Relaxed surfaces of Dy3Pt7Ge4 (C2/m)

Miller indices refer to the conventional cell with roughly a = 15.7 Å, b = 4.1 Å, c = 9.6 Å, beta = 124.8°. A slab's termination, or an adsorbate's site, needn't be the most stable one. Unless it was free, the lattice is the bulk crystal's, which may come from another functional.

A (100) slab (6 Dy, 8 Ge and 14 Pt atoms), relaxed in r2SCAN:
28
Lattice="4.06 0 0 0 9.5165 0 0 0 26.7099" pbc="T T F"
Ge 0 3.528 7.579
Dy 0 0.341 8.071
Pt 0 5.831 8.22
Pt 2.03 2.403 8.25
Ge 2.03 7.615 8.563
Dy 2.03 4.969 10.03
Pt 0 2.349 10.129
Pt 2.03 0.219 10.203
Pt 0 7.732 10.253
Ge 2.03 2.417 11.627
Ge 0 6.123 12.231
Pt 2.03 7.589 12.287
Dy 0 0.326 12.39
Pt 0 3.716 12.645
Pt 2.03 1.904 14.065
Dy 2.03 5.294 14.32
Pt 0 7.547 14.423
Ge 2.03 9.014 14.479
Ge 0 3.203 15.083
Pt 0 5.401 16.507
Pt 2.03 7.405 16.457
Pt 2.03 3.271 16.581
Dy 0 0.651 16.68
Ge 0 7.521 18.146
Pt 0 3.218 18.46
Pt 2.03 9.306 18.49
Dy 2.03 5.28 18.639
Ge 2.03 2.092 19.131

A (100) slab with C added as an adsorbate (1 C, 12 Dy, 16 Ge and 28 Pt atoms), relaxed in r2SCAN with the first 28 atoms held:
57
Lattice="8.12 0 0 0 9.5165 0 0 0 26.7099" pbc="T T F"
Ge 0 3.528 6.329
Ge 4.06 3.528 6.329
Dy 0 0.341 6.821
Dy 4.06 0.341 6.821
Pt 2.03 2.403 7
Pt 6.09 2.403 7
Pt 0 5.831 6.97
Pt 4.06 5.831 6.97
Ge 2.03 7.615 7.313
Ge 6.09 7.615 7.313
Dy 2.03 4.969 8.78
Dy 6.09 4.969 8.78
Pt 0 2.349 8.879
Pt 4.06 2.349 8.879
Pt 2.03 0.219 8.953
Pt 6.09 0.219 8.953
Pt 0 7.732 9.003
Pt 4.06 7.732 9.003
Ge 2.03 2.417 10.377
Ge 6.09 2.417 10.377
Ge 0 6.123 10.981
Ge 4.06 6.123 10.981
Pt 2.03 7.589 11.037
Pt 6.09 7.589 11.037
Dy 0 0.326 11.14
Dy 4.06 0.326 11.14
Pt 0 3.716 11.395
Pt 4.06 3.716 11.395
Pt 2.029 1.909 12.833
Pt 6.09 1.904 12.814
Dy 2.03 5.261 13.075
Dy 6.09 5.287 13.06
Pt 4.063 7.557 13.148
Pt 8.118 7.558 13.148
Ge 2.03 9.028 13.207
Ge 6.09 9.023 13.237
Ge 4.084 3.206 13.851
Ge 8.096 3.206 13.851
Pt 2.031 7.395 15.1
Pt 6.09 7.394 15.162
Pt 2.03 3.266 15.31
Pt 4.083 5.385 15.27
Pt 8.098 5.386 15.27
Pt 6.09 3.191 15.395
Dy 4.057 0.667 15.494
Dy 8.119 0.666 15.493
Ge 4.146 7.493 16.882
Ge 8.031 7.493 16.885
Pt 0.119 3.153 17.259
Pt 3.942 3.154 17.258
Pt 2.027 9 17.267
Pt 6.088 9.228 17.277
Dy 6.09 5.174 17.374
Dy 2.03 5.491 17.355
Ge 6.09 2.04 17.764
C 2.032 3.229 18.046
Ge 2.027 1.416 18.582

A (100) slab with C added as an adsorbate (1 C, 12 Dy, 16 Ge and 28 Pt atoms), relaxed in r2SCAN with the first 28 atoms held:
57
Lattice="8.12 0 0 0 9.5165 0 0 0 26.7099" pbc="T T F"
Ge 0 3.528 6.329
Ge 4.06 3.528 6.329
Dy 0 0.341 6.821
Dy 4.06 0.341 6.821
Pt 2.03 2.403 7
Pt 6.09 2.403 7
Pt 0 5.831 6.97
Pt 4.06 5.831 6.97
Ge 2.03 7.615 7.313
Ge 6.09 7.615 7.313
Dy 2.03 4.969 8.78
Dy 6.09 4.969 8.78
Pt 0 2.349 8.879
Pt 4.06 2.349 8.879
Pt 2.03 0.219 8.953
Pt 6.09 0.219 8.953
Pt 0 7.732 9.003
Pt 4.06 7.732 9.003
Ge 2.03 2.417 10.377
Ge 6.09 2.417 10.377
Ge 0 6.123 10.981
Ge 4.06 6.123 10.981
Pt 2.03 7.589 11.037
Pt 6.09 7.589 11.037
Dy 0 0.326 11.14
Dy 4.06 0.326 11.14
Pt 0 3.716 11.395
Pt 4.06 3.716 11.395
Pt 2.019 1.916 12.834
Pt 6.101 1.916 12.834
Dy 2.019 5.297 13.078
Dy 6.101 5.297 13.078
Pt 4.06 7.59 13.138
Pt 0 7.548 13.194
Ge 2.012 9.024 13.238
Ge 6.108 9.024 13.238
Ge 4.06 3.212 13.843
Ge 0 3.272 13.867
Pt 4.06 5.391 15.2
Pt 2.05 7.419 15.192
Pt 6.07 7.419 15.192
Pt 0 5.37 15.271
Dy 4.06 0.657 15.401
Pt 2.077 3.206 15.379
Pt 6.043 3.206 15.379
Dy 0 0.793 15.625
Ge 4.06 7.56 16.825
Ge 0 7.529 16.914
Pt 4.06 3.031 17.323
Pt 0 3.403 17.271
Pt 2.034 9.258 17.282
Pt 6.086 9.258 17.282
Dy 2.246 5.289 17.485
Dy 5.874 5.289 17.485
C 0 5.701 17.546
Ge 1.914 2.054 17.886
Ge 6.206 2.054 17.886

A (100) slab with C added as an adsorbate (1 C, 12 Dy, 16 Ge and 28 Pt atoms), relaxed in r2SCAN with the first 28 atoms held:
57
Lattice="8.12 0 0 0 9.5165 0 0 0 26.7099" pbc="T T F"
Ge 0 3.528 6.329
Ge 4.06 3.528 6.329
Dy 0 0.341 6.821
Dy 4.06 0.341 6.821
Pt 2.03 2.403 7
Pt 6.09 2.403 7
Pt 0 5.831 6.97
Pt 4.06 5.831 6.97
Ge 2.03 7.615 7.313
Ge 6.09 7.615 7.313
Dy 2.03 4.969 8.78
Dy 6.09 4.969 8.78
Pt 0 2.349 8.879
Pt 4.06 2.349 8.879
Pt 2.03 0.219 8.953
Pt 6.09 0.219 8.953
Pt 0 7.732 9.003
Pt 4.06 7.732 9.003
Ge 2.03 2.417 10.377
Ge 6.09 2.417 10.377
Ge 0 6.123 10.981
Ge 4.06 6.123 10.981
Pt 2.03 7.589 11.037
Pt 6.09 7.589 11.037
Dy 0 0.326 11.14
Dy 4.06 0.326 11.14
Pt 0 3.716 11.395
Pt 4.06 3.716 11.395
Pt 2 1.911 12.827
Pt 6.089 1.882 12.817
Dy 2.061 5.319 13.108
Dy 6.075 5.302 13.073
Pt 8.098 7.537 13.138
Pt 4.039 7.511 13.246
Ge 2.046 9.012 13.192
Ge 6.042 8.977 13.229
Ge 0.021 3.284 13.83
Ge 4.071 3.117 13.852
Dy 8.018 0.68 15.184
Pt 0.005 5.408 15.239
Pt 1.823 7.586 15.235
Pt 6.127 3.208 15.324
Pt 2.07 3.259 15.341
Pt 4.119 5.42 15.255
Pt 6.05 7.446 15.265
Dy 4.013 0.5 15.643
Ge 8.007 7.464 16.937
C 2.88 8.184 16.874
Pt 0.063 3.183 17.207
Pt 4.101 3.28 17.192
Dy 2.14 5.48 17.321
Pt 6.414 9.373 17.396
Pt 1.473 9.473 17.431
Dy 6.204 5.194 17.468
Ge 4.604 7.627 17.46
Ge 6.106 2.142 17.921
Ge 2.116 2.224 17.991

A (100) slab (12 Dy, 16 Ge and 28 Pt atoms), relaxed in r2SCAN with the first 28 atoms held:
56
Lattice="8.12 0 0 0 9.5165 0 0 0 26.7099" pbc="T T F"
Ge 0 3.528 6.329
Ge 4.06 3.528 6.329
Dy 0 0.341 6.821
Dy 4.06 0.341 6.821
Pt 2.03 2.403 7
Pt 6.09 2.403 7
Pt 0 5.831 6.97
Pt 4.06 5.831 6.97
Ge 2.03 7.615 7.313
Ge 6.09 7.615 7.313
Dy 2.03 4.969 8.78
Dy 6.09 4.969 8.78
Pt 0 2.349 8.879
Pt 4.06 2.349 8.879
Pt 2.03 0.219 8.953
Pt 6.09 0.219 8.953
Pt 0 7.732 9.003
Pt 4.06 7.732 9.003
Ge 2.03 2.417 10.377
Ge 6.09 2.417 10.377
Ge 0 6.123 10.981
Ge 4.06 6.123 10.981
Pt 2.03 7.589 11.037
Pt 6.09 7.589 11.037
Dy 0 0.326 11.14
Dy 4.06 0.326 11.14
Pt 0 3.716 11.395
Pt 4.06 3.716 11.395
Pt 2.028 1.902 12.819
Pt 6.088 1.901 12.82
Dy 2.03 5.295 13.075
Dy 6.092 5.295 13.074
Pt 0.003 7.548 13.174
Pt 4.062 7.544 13.174
Ge 2.03 9.009 13.227
Ge 6.09 9.008 13.225
Ge 0.002 3.197 13.834
Ge 4.061 3.203 13.834
Pt 2.04 7.404 15.217
Pt 6.1 7.405 15.213
Pt 2.033 3.268 15.332
Pt 6.093 3.269 15.333
Pt 0.002 5.396 15.256
Pt 4.065 5.398 15.262
Dy 4.044 0.648 15.413
Dy 8.101 0.643 15.431
Ge 0.001 7.521 16.907
Ge 4.06 7.529 16.908
Pt -0.001 3.209 17.217
Pt 4.063 3.216 17.213
Pt 2.021 9.318 17.235
Pt 6.052 9.312 17.235
Dy 2.035 5.282 17.387
Dy 6.101 5.282 17.389
Ge 2.034 2.102 17.892
Ge 6.089 2.095 17.89

A (100) slab with O added as an adsorbate (12 Dy, 16 Ge, 1 O and 28 Pt atoms), relaxed in r2SCAN with the first 28 atoms held:
57
Lattice="8.12 0 0 0 9.5165 0 0 0 26.7099" pbc="T T F"
Ge 0 3.528 6.329
Ge 4.06 3.528 6.329
Dy 0 0.341 6.821
Dy 4.06 0.341 6.821
Pt 2.03 2.403 7
Pt 6.09 2.403 7
Pt 0 5.831 6.97
Pt 4.06 5.831 6.97
Ge 2.03 7.615 7.313
Ge 6.09 7.615 7.313
Dy 2.03 4.969 8.78
Dy 6.09 4.969 8.78
Pt 0 2.349 8.879
Pt 4.06 2.349 8.879
Pt 2.03 0.219 8.953
Pt 6.09 0.219 8.953
Pt 0 7.732 9.003
Pt 4.06 7.732 9.003
Ge 2.03 2.417 10.377
Ge 6.09 2.417 10.377
Ge 0 6.123 10.981
Ge 4.06 6.123 10.981
Pt 2.03 7.589 11.037
Pt 6.09 7.589 11.037
Dy 0 0.326 11.14
Dy 4.06 0.326 11.14
Pt 0 3.716 11.395
Pt 4.06 3.716 11.395
Pt 2.032 1.892 12.821
Pt 6.088 1.892 12.821
Dy 2.06 5.292 13.066
Dy 6.06 5.292 13.066
Pt 0 7.537 13.167
Pt 4.06 7.555 13.201
Ge 2.024 8.996 13.244
Ge 6.095 8.996 13.244
Ge 0 3.186 13.799
Ge 4.06 3.191 13.835
Pt 0 5.372 15.132
Pt 2.026 3.287 15.325
Pt 6.094 3.286 15.325
Pt 4.06 5.375 15.29
Pt 2.013 7.361 15.254
Pt 6.109 7.36 15.254
Dy 4.058 0.665 15.408
Dy 8.118 0.732 15.402
Ge 0 7.715 16.81
Ge 4.06 7.491 16.886
Pt 0 3.126 17.192
Pt 4.06 3.249 17.206
Pt 2.055 9.341 17.221
Pt 6.061 9.34 17.221
Dy 1.883 5.309 17.468
Dy 6.237 5.309 17.467
Ge 2.065 2.115 17.905
Ge 6.054 2.114 17.905
O 0 6.348 18.083

A (100) slab with O added as an adsorbate (12 Dy, 16 Ge, 1 O and 28 Pt atoms), relaxed in r2SCAN with the first 28 atoms held:
57
Lattice="8.12 0 0 0 9.5165 0 0 0 26.7099" pbc="T T F"
Ge 0 3.528 6.329
Ge 4.06 3.528 6.329
Dy 0 0.341 6.821
Dy 4.06 0.341 6.821
Pt 2.03 2.403 7
Pt 6.09 2.403 7
Pt 0 5.831 6.97
Pt 4.06 5.831 6.97
Ge 2.03 7.615 7.313
Ge 6.09 7.615 7.313
Dy 2.03 4.969 8.78
Dy 6.09 4.969 8.78
Pt 0 2.349 8.879
Pt 4.06 2.349 8.879
Pt 2.03 0.219 8.953
Pt 6.09 0.219 8.953
Pt 0 7.732 9.003
Pt 4.06 7.732 9.003
Ge 2.03 2.417 10.377
Ge 6.09 2.417 10.377
Ge 0 6.123 10.981
Ge 4.06 6.123 10.981
Pt 2.03 7.589 11.037
Pt 6.09 7.589 11.037
Dy 0 0.326 11.14
Dy 4.06 0.326 11.14
Pt 0 3.716 11.395
Pt 4.06 3.716 11.395
Pt 2.019 1.906 12.839
Pt 6.102 1.906 12.839
Dy 2.06 5.279 13.075
Dy 6.061 5.279 13.075
Pt 0 7.543 13.15
Pt 4.061 7.547 13.139
Ge 2.03 9.009 13.236
Ge 6.091 9.009 13.236
Ge 0.001 3.257 13.835
Ge 4.06 3.171 13.852
Pt 2.076 7.377 15.157
Pt 6.046 7.376 15.156
Pt 0.001 5.394 15.252
Pt 4.061 5.356 15.323
Dy 0.001 0.803 15.43
Pt 2.042 3.299 15.357
Pt 6.08 3.299 15.357
Dy 4.061 0.639 15.466
Ge 0.001 7.601 16.595
Ge 4.061 7.454 16.839
Pt 0.001 3.006 17.198
Pt 2 9.243 17.21
Pt 6.121 9.243 17.21
Pt 4.061 3.27 17.254
Dy 1.792 5.282 17.652
Dy 6.33 5.281 17.651
Ge 2.11 2.009 17.865
Ge 6.012 2.008 17.865
O 0.001 5.392 18.679

A (100) slab (6 Dy, 8 Ge and 14 Pt atoms), relaxed in RPBE:
28
Lattice="4.127 0 0 0 9.6374 0 0 0 26.8984" pbc="T T F"
Ge 0 3.569 7.555
Dy 0 0.356 8.109
Pt 0 5.905 8.221
Pt 2.063 2.443 8.274
Ge 2.063 7.701 8.56
Dy 2.063 5.041 10.076
Pt 0 2.394 10.175
Pt 2.063 0.213 10.25
Pt 0 7.823 10.286
Ge 2.063 2.445 11.689
Ge 0 6.198 12.313
Pt 2.063 7.682 12.353
Dy 0 0.324 12.466
Pt 0 3.756 12.735
Pt 2.063 1.919 14.163
Dy 2.063 5.35 14.432
Pt 0 7.63 14.545
Ge 2.063 9.113 14.586
Ge 0 3.229 15.209
Pt 0 5.462 16.648
Pt 2.063 7.489 16.612
Pt 2.063 3.281 16.723
Dy 0 0.633 16.822
Ge 0 7.611 18.338
Pt 0 3.231 18.624
Pt 2.063 9.407 18.677
Dy 2.063 5.318 18.789
Ge 2.063 2.106 19.344

A (100) slab with O added as an adsorbate (12 Dy, 16 Ge, 1 O and 28 Pt atoms), relaxed in RPBE with the first 38 atoms held:
57
Lattice="8.254 0 0 0 9.6374 0 0 0 26.8984" pbc="T T F"
Ge 0 3.569 6.305
Ge 4.127 3.569 6.305
Dy 0 0.356 6.859
Dy 4.127 0.356 6.859
Pt 2.063 2.443 7.024
Pt 6.19 2.443 7.024
Pt 0 5.905 6.971
Pt 4.127 5.905 6.971
Ge 2.063 7.701 7.31
Ge 6.19 7.701 7.31
Dy 2.063 5.041 8.826
Dy 6.19 5.041 8.826
Pt 0 2.394 8.925
Pt 4.127 2.394 8.925
Pt 2.063 0.213 9
Pt 6.19 0.213 9
Pt 0 7.823 9.036
Pt 4.127 7.823 9.036
Ge 2.063 2.445 10.439
Ge 6.19 2.445 10.439
Ge 0 6.198 11.063
Ge 4.127 6.198 11.063
Pt 2.063 7.682 11.103
Pt 6.19 7.682 11.103
Dy 0 0.324 11.216
Dy 4.127 0.324 11.216
Pt 0 3.756 11.485
Pt 4.127 3.756 11.485
Pt 2.063 1.919 12.913
Pt 6.19 1.919 12.913
Dy 2.063 5.35 13.182
Dy 6.19 5.35 13.182
Pt 0 7.63 13.295
Pt 4.127 7.63 13.295
Ge 2.063 9.113 13.336
Ge 6.19 9.113 13.336
Ge 0 3.229 13.959
Ge 4.127 3.229 13.959
Pt 0 5.451 15.28
Pt 4.127 5.439 15.433
Pt 2.055 7.455 15.399
Pt 6.199 7.455 15.399
Dy 0 0.711 15.523
Pt 2.067 3.299 15.477
Pt 6.187 3.299 15.477
Dy 4.127 0.667 15.554
Ge 0 7.805 16.988
Ge 4.127 7.592 17.059
Pt 0 3.132 17.364
Pt 4.127 3.293 17.384
Pt 2.085 9.463 17.393
Pt 6.169 9.463 17.393
Dy 1.895 5.365 17.629
Dy 6.359 5.365 17.629
Ge 2.106 2.139 18.121
Ge 6.148 2.139 18.121
O 0 6.41 18.301

A (100) slab with CO added as an adsorbate (1 C, 12 Dy, 16 Ge, 1 O and 28 Pt atoms), relaxed in RPBE with the first 38 atoms held:
58
Lattice="8.254 0 0 0 9.6374 0 0 0 26.8984" pbc="T T F"
Ge 0 3.569 6.305
Ge 4.127 3.569 6.305
Dy 0 0.356 6.859
Dy 4.127 0.356 6.859
Pt 2.063 2.443 7.024
Pt 6.19 2.443 7.024
Pt 0 5.905 6.971
Pt 4.127 5.905 6.971
Ge 2.063 7.701 7.31
Ge 6.19 7.701 7.31
Dy 2.063 5.041 8.826
Dy 6.19 5.041 8.826
Pt 0 2.394 8.925
Pt 4.127 2.394 8.925
Pt 2.063 0.213 9
Pt 6.19 0.213 9
Pt 0 7.823 9.036
Pt 4.127 7.823 9.036
Ge 2.063 2.445 10.439
Ge 6.19 2.445 10.439
Ge 0 6.198 11.063
Ge 4.127 6.198 11.063
Pt 2.063 7.682 11.103
Pt 6.19 7.682 11.103
Dy 0 0.324 11.216
Dy 4.127 0.324 11.216
Pt 0 3.756 11.485
Pt 4.127 3.756 11.485
Pt 2.063 1.919 12.913
Pt 6.19 1.919 12.913
Dy 2.063 5.35 13.182
Dy 6.19 5.35 13.182
Pt 0 7.63 13.295
Pt 4.127 7.63 13.295
Ge 2.063 9.113 13.336
Ge 6.19 9.113 13.336
Ge 0 3.229 13.959
Ge 4.127 3.229 13.959
Pt 6.19 7.457 15.33
Pt 0.026 5.448 15.431
Pt 4.101 5.448 15.431
Pt 2.063 7.729 15.441
Dy 4.164 0.604 15.544
Dy 8.217 0.604 15.544
Pt 2.063 3.179 15.476
Pt 6.19 3.2 15.47
Ge 4.169 7.56 17.097
Ge 8.212 7.56 17.097
Pt 0.008 3.147 17.358
Pt 4.119 3.147 17.358
Pt 6.19 9.354 17.435
Dy 6.19 5.249 17.526
Dy 2.063 5.259 17.541
Ge 2.063 1.915 17.904
Pt 2.063 8.915 17.973
Ge 6.19 2.052 18.122
C 2.063 8.973 19.856
O 2.063 9.003 21.017

A (100) slab with CO added as an adsorbate (1 C, 12 Dy, 16 Ge, 1 O and 28 Pt atoms), relaxed in RPBE with the first 38 atoms held:
58
Lattice="8.254 0 0 0 9.6374 0 0 0 26.8984" pbc="T T F"
Ge 0 3.569 6.305
Ge 4.127 3.569 6.305
Dy 0 0.356 6.859
Dy 4.127 0.356 6.859
Pt 2.063 2.443 7.024
Pt 6.19 2.443 7.024
Pt 0 5.905 6.971
Pt 4.127 5.905 6.971
Ge 2.063 7.701 7.31
Ge 6.19 7.701 7.31
Dy 2.063 5.041 8.826
Dy 6.19 5.041 8.826
Pt 0 2.394 8.925
Pt 4.127 2.394 8.925
Pt 2.063 0.213 9
Pt 6.19 0.213 9
Pt 0 7.823 9.036
Pt 4.127 7.823 9.036
Ge 2.063 2.445 10.439
Ge 6.19 2.445 10.439
Ge 0 6.198 11.063
Ge 4.127 6.198 11.063
Pt 2.063 7.682 11.103
Pt 6.19 7.682 11.103
Dy 0 0.324 11.216
Dy 4.127 0.324 11.216
Pt 0 3.756 11.485
Pt 4.127 3.756 11.485
Pt 2.063 1.919 12.913
Pt 6.19 1.919 12.913
Dy 2.063 5.35 13.182
Dy 6.19 5.35 13.182
Pt 0 7.63 13.295
Pt 4.127 7.63 13.295
Ge 2.063 9.113 13.336
Ge 6.19 9.113 13.336
Ge 0 3.229 13.959
Ge 4.127 3.229 13.959
Pt 2.078 7.444 15.302
Pt 6.176 7.444 15.302
Pt 0 5.446 15.409
Pt 4.127 5.429 15.402
Dy 4.127 0.601 15.529
Pt 2.016 3.293 15.528
Pt 6.238 3.293 15.528
Dy 0 0.71 15.663
Ge 0 7.582 17.045
Ge 4.127 7.625 17.066
Pt 4.127 3.276 17.365
Pt 2.045 9.276 17.416
Pt 6.209 9.276 17.416
Dy 2.126 5.438 17.539
Dy 6.128 5.438 17.539
Pt 0 3.357 17.598
Ge 2.145 1.977 17.899
Ge 6.109 1.977 17.899
C 0 4.058 19.363
O 0 4.218 20.528

A (100) slab with CO added as an adsorbate (1 C, 12 Dy, 16 Ge, 1 O and 28 Pt atoms), relaxed in RPBE with the first 38 atoms held:
58
Lattice="8.254 0 0 0 9.6374 0 0 0 26.8984" pbc="T T F"
Ge 0 3.569 6.305
Ge 4.127 3.569 6.305
Dy 0 0.356 6.859
Dy 4.127 0.356 6.859
Pt 2.063 2.443 7.024
Pt 6.19 2.443 7.024
Pt 0 5.905 6.971
Pt 4.127 5.905 6.971
Ge 2.063 7.701 7.31
Ge 6.19 7.701 7.31
Dy 2.063 5.041 8.826
Dy 6.19 5.041 8.826
Pt 0 2.394 8.925
Pt 4.127 2.394 8.925
Pt 2.063 0.213 9
Pt 6.19 0.213 9
Pt 0 7.823 9.036
Pt 4.127 7.823 9.036
Ge 2.063 2.445 10.439
Ge 6.19 2.445 10.439
Ge 0 6.198 11.063
Ge 4.127 6.198 11.063
Pt 2.063 7.682 11.103
Pt 6.19 7.682 11.103
Dy 0 0.324 11.216
Dy 4.127 0.324 11.216
Pt 0 3.756 11.485
Pt 4.127 3.756 11.485
Pt 2.063 1.919 12.913
Pt 6.19 1.919 12.913
Dy 2.063 5.35 13.182
Dy 6.19 5.35 13.182
Pt 0 7.63 13.295
Pt 4.127 7.63 13.295
Ge 2.063 9.113 13.336
Ge 6.19 9.113 13.336
Ge 0 3.229 13.959
Ge 4.127 3.229 13.959
Pt 2.107 7.513 15.349
Pt 6.201 7.466 15.332
Pt 0.02 5.474 15.41
Pt 4.131 5.451 15.396
Pt 6.21 3.243 15.477
Pt 2.036 3.314 15.486
Dy 4.075 0.623 15.574
Dy 8.195 0.664 15.579
Ge 4.143 7.613 17.076
Ge 8.251 7.623 17.055
Pt 4.074 3.24 17.314
Pt 0 3.257 17.437
Pt 6.154 9.345 17.424
Pt 1.987 9.385 17.432
Dy 6.193 5.31 17.5
Dy 2.098 5.432 17.626
Ge 6.135 2.059 17.978
Ge 2.445 1.852 18.513
C 1.181 3.387 19.028
O 1.407 4.414 19.71

A (100) slab (12 Dy, 16 Ge and 28 Pt atoms), relaxed in RPBE with the first 38 atoms held:
56
Lattice="8.254 0 0 0 9.6374 0 0 0 26.8984" pbc="T T F"
Ge 0 3.569 6.305
Ge 4.127 3.569 6.305
Dy 0 0.356 6.859
Dy 4.127 0.356 6.859
Pt 2.063 2.443 7.024
Pt 6.19 2.443 7.024
Pt 0 5.905 6.971
Pt 4.127 5.905 6.971
Ge 2.063 7.701 7.31
Ge 6.19 7.701 7.31
Dy 2.063 5.041 8.826
Dy 6.19 5.041 8.826
Pt 0 2.394 8.925
Pt 4.127 2.394 8.925
Pt 2.063 0.213 9
Pt 6.19 0.213 9
Pt 0 7.823 9.036
Pt 4.127 7.823 9.036
Ge 2.063 2.445 10.439
Ge 6.19 2.445 10.439
Ge 0 6.198 11.063
Ge 4.127 6.198 11.063
Pt 2.063 7.682 11.103
Pt 6.19 7.682 11.103
Dy 0 0.324 11.216
Dy 4.127 0.324 11.216
Pt 0 3.756 11.485
Pt 4.127 3.756 11.485
Pt 2.063 1.919 12.913
Pt 6.19 1.919 12.913
Dy 2.063 5.35 13.182
Dy 6.19 5.35 13.182
Pt 0 7.63 13.295
Pt 4.127 7.63 13.295
Ge 2.063 9.113 13.336
Ge 6.19 9.113 13.336
Ge 0 3.229 13.959
Ge 4.127 3.229 13.959
Pt 4.128 5.458 15.402
Pt 8.253 5.458 15.402
Pt 2.063 7.485 15.365
Pt 6.19 7.488 15.365
Pt 2.063 3.274 15.475
Pt 6.19 3.274 15.475
Dy 0.001 0.64 15.572
Dy 4.126 0.64 15.572
Ge 0 7.621 17.092
Ge 4.127 7.621 17.092
Pt 0.001 3.233 17.373
Pt 4.126 3.233 17.373
Pt 2.063 9.414 17.418
Pt 6.19 9.418 17.418
Dy 2.063 5.327 17.536
Dy 6.19 5.326 17.537
Ge 2.063 2.113 18.097
Ge 6.19 2.115 18.098

A (100) slab with O2H added as an adsorbate (12 Dy, 16 Ge, 1 H, 2 O and 28 Pt atoms), relaxed in r2SCAN with the first 28 atoms held:
59
Lattice="8.12 0 0 0 9.5165 0 0 0 26.7099" pbc="T T F"
Ge 0 3.528 6.329
Ge 4.06 3.528 6.329
Dy 0 0.341 6.821
Dy 4.06 0.341 6.821
Pt 2.03 2.403 7
Pt 6.09 2.403 7
Pt 0 5.831 6.97
Pt 4.06 5.831 6.97
Ge 2.03 7.615 7.313
Ge 6.09 7.615 7.313
Dy 2.03 4.969 8.78
Dy 6.09 4.969 8.78
Pt 0 2.349 8.879
Pt 4.06 2.349 8.879
Pt 2.03 0.219 8.953
Pt 6.09 0.219 8.953
Pt 0 7.732 9.003
Pt 4.06 7.732 9.003
Ge 2.03 2.417 10.377
Ge 6.09 2.417 10.377
Ge 0 6.123 10.981
Ge 4.06 6.123 10.981
Pt 2.03 7.589 11.037
Pt 6.09 7.589 11.037
Dy 0 0.326 11.14
Dy 4.06 0.326 11.14
Pt 0 3.716 11.395
Pt 4.06 3.716 11.395
Pt 2.017 1.905 12.833
Pt 6.103 1.911 12.837
Dy 2.051 5.296 13.082
Dy 6.075 5.295 13.084
Pt 0.002 7.548 13.15
Pt 4.057 7.542 13.155
Ge 2.032 9.006 13.233
Ge 6.083 9.011 13.222
Ge 4.064 3.19 13.841
Ge 0.005 3.255 13.842
Pt 2.069 7.401 15.191
Pt 6.061 7.402 15.166
Pt 2.05 3.288 15.34
Pt 6.079 3.309 15.348
Pt 0.018 5.395 15.286
Pt 4.062 5.385 15.32
Dy 8.087 0.726 15.352
Dy 4.04 0.655 15.46
Ge 8.103 7.591 16.667
Ge 4.066 7.47 16.871
Pt 8.118 3.033 17.178
Pt 4.069 3.306 17.235
Pt 1.971 9.318 17.191
Pt 6.077 9.285 17.211
Dy 6.301 5.272 17.565
Dy 1.85 5.249 17.665
Ge 2.103 2.071 17.888
Ge 6.024 2.052 17.89
O 0.04 5.284 18.98
H 0.426 7.217 19.117
O 0.85 6.429 19.526

A (100) slab with O2H added as an adsorbate (12 Dy, 16 Ge, 1 H, 2 O and 28 Pt atoms), relaxed in r2SCAN with the first 28 atoms held:
59
Lattice="8.12 0 0 0 9.5165 0 0 0 26.7099" pbc="T T F"
Ge 0 3.528 6.329
Ge 4.06 3.528 6.329
Dy 0 0.341 6.821
Dy 4.06 0.341 6.821
Pt 2.03 2.403 7
Pt 6.09 2.403 7
Pt 0 5.831 6.97
Pt 4.06 5.831 6.97
Ge 2.03 7.615 7.313
Ge 6.09 7.615 7.313
Dy 2.03 4.969 8.78
Dy 6.09 4.969 8.78
Pt 0 2.349 8.879
Pt 4.06 2.349 8.879
Pt 2.03 0.219 8.953
Pt 6.09 0.219 8.953
Pt 0 7.732 9.003
Pt 4.06 7.732 9.003
Ge 2.03 2.417 10.377
Ge 6.09 2.417 10.377
Ge 0 6.123 10.981
Ge 4.06 6.123 10.981
Pt 2.03 7.589 11.037
Pt 6.09 7.589 11.037
Dy 0 0.326 11.14
Dy 4.06 0.326 11.14
Pt 0 3.716 11.395
Pt 4.06 3.716 11.395
Pt 2.044 1.894 12.841
Pt 6.076 1.894 12.841
Dy 2.037 5.283 13.058
Dy 6.084 5.283 13.058
Pt 0 7.54 13.144
Pt 4.06 7.554 13.172
Ge 2.026 8.998 13.254
Ge 6.095 8.998 13.255
Ge 0 3.153 13.804
Ge 4.06 3.243 13.844
Pt 0.001 5.339 15.17
Pt 1.988 7.327 15.196
Pt 6.134 7.326 15.196
Pt 2.011 3.327 15.346
Pt 6.111 3.327 15.346
Pt 4.061 5.365 15.328
Dy 4.06 0.768 15.416
Dy 0.002 0.729 15.487
Ge 4.061 7.566 16.661
Ge 0.001 7.602 16.793
Pt 4.061 3.042 17.172
Pt 0.001 3.173 17.21
Pt 2.056 9.254 17.2
Pt 6.067 9.254 17.199
Dy 2.086 5.312 17.632
Dy 6.037 5.312 17.632
Ge 2.002 2.018 17.89
Ge 6.12 2.019 17.889
O 0.001 6.213 18.037
O 4.061 5.327 18.888
H 4.061 4.727 19.645
